Relaxed crystal structures

NpAl3 (Pm-3m), relaxed in r2SCAN:
{"group": "Pm-3m", "cell": {"a": 4.267}, "sites": [["Np", "1a", 0, 0, 0], ["Al", "3c", 0, 0.5, 0.5]]}

CuAl2 (I4/mcm), relaxed in r2SCAN:
{"group": "I4/mcm", "cell": {"a": 5.997, "c": 4.805}, "sites": [["Cu", "4a", 0, 0, 0.25], ["Al", "8h", 0.1593, 0.6593, 0]]}

CuAl2 (I4/mcm), relaxed in PBE:
{"group": "I4/mcm", "cell": {"a": 6.053, "c": 4.885}, "sites": [["Cu", "4a", 0, 0, 0.25], ["Al", "8h", 0.1588, 0.6588, 0]]}

Be2Al (Fd-3m), relaxed in r2SCAN:
{"group": "Fd-3m", "origin": 2, "cell": {"a": 6.293}, "sites": [["Al", "8b", 0.375, 0.375, 0.375], ["Be", "16c", 0, 0, 0]]}

FeBe3Al2 (R-3m), relaxed in r2SCAN:
{"group": "R-3m", "cell": {"a": 4.395, "c": 11.094}, "sites": [["Fe", "3a", 0, 0, 0], ["Be", "9d", 0.5, 0, 0.5], ["Al", "6c", 0, 0, 0.3714]]}

CoBe3Al2 (R-3m), relaxed in r2SCAN:
{"group": "R-3m", "cell": {"a": 4.383, "c": 11.073}, "sites": [["Co", "3a", 0, 0, 0], ["Be", "9d", 0.5, 0, 0.5], ["Al", "6c", 0, 0, 0.3721]]}

CuBe3Al2 (R-3m), relaxed in r2SCAN:
{"group": "R-3m", "cell": {"a": 4.489, "c": 11.139}, "sites": [["Cu", "3a", 0, 0, 0], ["Be", "9d", 0.5, 0, 0.5], ["Al", "6c", 0, 0, 0.3764]]}

NiBe3Al2 (R-3m), relaxed in r2SCAN:
{"group": "R-3m", "cell": {"a": 4.412, "c": 11.069}, "sites": [["Ni", "3a", 0, 0, 0], ["Be", "9d", 0.5, 0, 0.5], ["Al", "6c", 0, 0, 0.3737]]}

PdBe3Al2 (R-3m), relaxed in r2SCAN:
{"group": "R-3m", "cell": {"a": 4.548, "c": 11.569}, "sites": [["Pd", "3a", 0, 0, 0], ["Be", "9d", 0.5, 0, 0.5], ["Al", "6c", 0, 0, 0.3773]]}
